Relaxed structures: P-3m1 PdTe2(0001) on Fm-3m Cu(111)

7 cells of PdTe2(0001) on 19 of Cu(111), with [1-540] along [2-53]; the film is strained by +2.5% and +2.5% in the plane and −3.1% along its normal. The learned potential PET-MAD placed the film on the substrate, for up to three pairs of terminations. DFT then relaxed up to 6 Å on each side of the interface, with the rest of the substrate held and the rest of the film rigid, and the same atoms of each slab alone.

The interface (114 Cu, 21 Pd and 42 Te atoms), relaxed in r2SCAN+rVV10:
177
Lattice="-1.262 -10.929 0 8.8338 -6.5574 0 0 0 38.4" pbc="T T F"
Cu 5.048 -14.577 6.698
Cu 7.572 -14.577 6.698
Cu 1.262 -12.391 6.698
Cu 3.787 -12.391 6.698
Cu 6.31 -12.391 6.698
Cu 0.001 -10.205 6.698
Cu 2.525 -10.205 6.698
Cu 5.048 -10.205 6.698
Cu 7.572 -10.205 6.698
Cu 1.263 -8.019 6.698
Cu 3.787 -8.019 6.698
Cu 6.31 -8.019 6.698
Cu 0.001 -5.834 6.698
Cu 2.525 -5.834 6.698
Cu 5.048 -5.834 6.698
Cu 7.572 -5.834 6.698
Cu 1.263 -3.648 6.698
Cu 3.787 -3.648 6.698
Cu 0.001 -1.462 6.698
Cu 7.572 -16.034 8.725
Cu 3.786 -13.849 8.725
Cu 6.31 -13.849 8.725
Cu 0 -11.663 8.725
Cu 2.524 -11.663 8.725
Cu 5.048 -11.663 8.725
Cu 7.572 -11.663 8.725
Cu 1.262 -9.477 8.725
Cu 3.786 -9.477 8.725
Cu 6.31 -9.477 8.725
Cu 0 -7.291 8.725
Cu 2.524 -7.291 8.725
Cu 5.048 -7.291 8.725
Cu 7.572 -7.291 8.725
Cu 1.262 -5.106 8.725
Cu 3.786 -5.106 8.725
Cu 6.31 -5.106 8.725
Cu 0 -2.92 8.725
Cu 2.524 -2.92 8.725
Cu 6.315 -15.298 10.758
Cu 2.529 -13.113 10.758
Cu 5.053 -13.113 10.758
Cu 7.577 -13.113 10.758
Cu -1.257 -10.927 10.758
Cu 1.267 -10.927 10.758
Cu 3.791 -10.927 10.758
Cu 6.315 -10.927 10.758
Cu 0.005 -8.741 10.758
Cu 2.529 -8.741 10.758
Cu 5.053 -8.741 10.758
Cu 7.577 -8.741 10.758
Cu 1.267 -6.555 10.758
Cu 3.791 -6.555 10.758
Cu 6.315 -6.555 10.758
Cu 0.005 -4.369 10.758
Cu 2.529 -4.369 10.758
Cu 5.053 -4.369 10.758
Cu 1.267 -2.184 10.758
Cu 5.06 -14.575 12.808
Cu 7.584 -14.575 12.799
Cu 1.274 -12.389 12.807
Cu 3.802 -12.389 12.799
Cu 6.319 -12.392 12.815
Cu 0.016 -10.202 12.808
Cu 2.535 -10.203 12.805
Cu 5.058 -10.199 12.81
Cu 7.584 -10.204 12.805
Cu 1.274 -8.013 12.814
Cu 3.803 -8.017 12.812
Cu 6.322 -8.021 12.813
Cu 0.012 -5.829 12.807
Cu 2.536 -5.834 12.8
Cu 5.062 -5.832 12.803
Cu 7.587 -5.833 12.815
Cu 1.276 -3.645 12.807
Cu 3.796 -3.645 12.808
Cu 0.01 -1.458 12.8
Cu 3.78 -13.842 14.847
Cu -0.003 -11.673 14.849
Cu 2.534 -11.673 14.84
Cu -0.011 -7.287 14.85
Cu 1.274 -5.104 14.845
Cu 3.783 -5.113 14.834
Cu 0.005 -2.914 14.835
Cu 7.585 -16.027 14.857
Cu 6.318 -13.865 14.857
Cu 7.563 -11.667 14.857
Cu 5.045 -11.649 14.851
Cu 1.271 -9.464 14.854
Cu 3.77 -9.478 14.858
Cu 6.32 -9.494 14.866
Cu 2.541 -7.291 14.861
Cu 5.062 -7.277 14.861
Cu 7.57 -7.304 14.858
Cu 6.319 -5.112 14.854
Cu 2.527 -2.916 14.868
Cu 5.019 -13.128 16.833
Cu 1.246 -10.912 16.825
Cu 5.044 -8.751 16.825
Cu 1.267 -6.536 16.847
Cu -0.012 -4.4 16.836
Cu 5.069 -4.375 16.84
Cu 6.305 -15.298 16.924
Cu 2.507 -13.113 16.947
Cu 7.568 -13.118 16.935
Cu 3.767 -10.93 16.913
Cu 7.573 -8.758 16.916
Cu -0.001 -8.747 16.914
Cu 6.328 -6.572 16.944
Cu 3.796 -6.545 16.922
Cu 2.524 -4.365 16.911
Cu 1.261 -2.201 16.93
Cu 0.017 -0.02 16.863
Cu 6.289 -10.945 16.957
Cu 2.521 -8.722 16.962
Te 4.001 -4.68 19.144
Te 6.671 -16.802 19.154
Te 5.908 -12.723 19.163
Te 1.925 -11.547 19.173
Te 0.969 -7.548 19.158
Te 0.056 -3.347 19.151
Te 4.924 -8.707 19.284
Pd 3.517 -13.299 20.546
Pd 1.676 -5.173 20.536
Pd 0.803 -1.091 20.542
Pd 7.463 -14.534 20.555
Pd 6.572 -10.452 20.583
Pd 2.604 -9.244 20.586
Pd 5.639 -6.417 20.578
Te 5.125 -15.049 21.87
Te 4.242 -11.022 21.897
Te 0.254 -9.762 21.877
Te 7.312 -8.172 21.895
Te 3.304 -6.927 21.892
Te -0.624 -5.693 21.874
Te 2.428 -2.886 21.853
Te 6.713 -16.808 24.227
Te 5.811 -12.748 24.227
Te 1.845 -11.499 24.227
Te 4.91 -8.689 24.227
Te 0.944 -7.44 24.227
Te 4.008 -4.63 24.227
Te 0.042 -3.381 24.227
Pd 7.435 -14.516 25.537
Pd 3.469 -13.267 25.537
Pd 6.533 -10.457 25.537
Pd 2.567 -9.208 25.537
Pd 5.632 -6.397 25.537
Pd 1.666 -5.148 25.537
Pd 0.764 -1.089 25.537
Te 5.094 -15.035 26.847
Te 8.159 -12.224 26.847
Te 4.193 -10.975 26.847
Te 0.227 -9.726 26.847
Te 7.258 -8.165 26.847
Te 3.292 -6.916 26.847
Te 2.39 -2.857 26.847
Te 6.709 -16.812 29.235
Te 5.808 -12.753 29.235
Te 1.841 -11.504 29.235
Te 4.906 -8.693 29.235
Te 0.94 -7.444 29.235
Te 4.005 -4.634 29.235
Te 0.039 -3.385 29.235
Pd 7.433 -14.521 30.526
Pd 3.467 -13.272 30.526
Pd 6.532 -10.462 30.526
Pd 2.565 -9.213 30.526
Pd 5.63 -6.402 30.526
Pd 1.664 -5.153 30.526
Pd 0.762 -1.094 30.526
Te 5.089 -15.042 31.829
Te 8.154 -12.232 31.829
Te 4.188 -10.983 31.829
Te 0.222 -9.734 31.829
Te 7.253 -8.173 31.829
Te 3.287 -6.924 31.829
Te 2.385 -2.864 31.829

The strained slab of P-3m1 PdTe2(0001) alone (21 Pd and 42 Te atoms), relaxed in r2SCAN+rVV10:
63
Lattice="-1.262 -10.929 0 8.8338 -6.5574 0 0 0 25.6" pbc="T T F"
Te 6.757 -16.825 6.502
Te 5.856 -12.766 6.502
Te 1.89 -11.517 6.502
Te 4.954 -8.707 6.502
Te 0.988 -7.458 6.502
Te 4.053 -4.647 6.502
Te 0.087 -3.398 6.502
Pd 7.482 -14.527 7.808
Pd 3.516 -13.278 7.808
Pd 6.58 -10.468 7.808
Pd 2.614 -9.219 7.808
Pd 5.679 -6.409 7.808
Pd 1.713 -5.16 7.808
Pd 0.811 -1.1 7.808
Te 5.149 -15.046 9.11
Te 4.247 -10.987 9.11
Te 0.281 -9.738 9.11
Te 7.312 -8.177 9.11
Te 3.346 -6.928 9.11
Te -0.62 -5.678 9.11
Te 2.445 -2.868 9.11
Te 6.747 -16.82 11.488
Te 5.845 -12.761 11.488
Te 1.879 -11.511 11.488
Te 4.944 -8.701 11.488
Te 0.978 -7.452 11.488
Te 4.042 -4.642 11.488
Te 0.076 -3.393 11.488
Pd 7.469 -14.528 12.798
Pd 3.503 -13.279 12.798
Pd 6.567 -10.469 12.798
Pd 2.601 -9.22 12.798
Pd 5.666 -6.41 12.798
Pd 1.7 -5.161 12.798
Pd 0.798 -1.101 12.798
Te 5.128 -15.047 14.107
Te 4.227 -10.987 14.107
Te 0.261 -9.738 14.107
Te 7.292 -8.177 14.107
Te 3.326 -6.928 14.107
Te -0.641 -5.679 14.107
Te 2.424 -2.869 14.107
Te 6.743 -16.824 16.495
Te 5.842 -12.765 16.495
Te 1.876 -11.516 16.495
Te 4.94 -8.706 16.495
Te 0.974 -7.456 16.495
Te 4.039 -4.646 16.495
Te 0.073 -3.397 16.495
Pd 7.467 -14.533 17.786
Pd 3.501 -13.284 17.786
Pd 6.566 -10.474 17.786
Pd 2.599 -9.225 17.786
Pd 5.664 -6.414 17.786
Pd 1.698 -5.165 17.786
Pd 0.797 -1.106 17.786
Te 5.123 -15.055 19.09
Te 4.222 -10.995 19.09
Te 0.256 -9.746 19.09
Te 7.287 -8.185 19.09
Te 3.321 -6.936 19.09
Te -0.646 -5.687 19.09
Te 2.419 -2.877 19.09
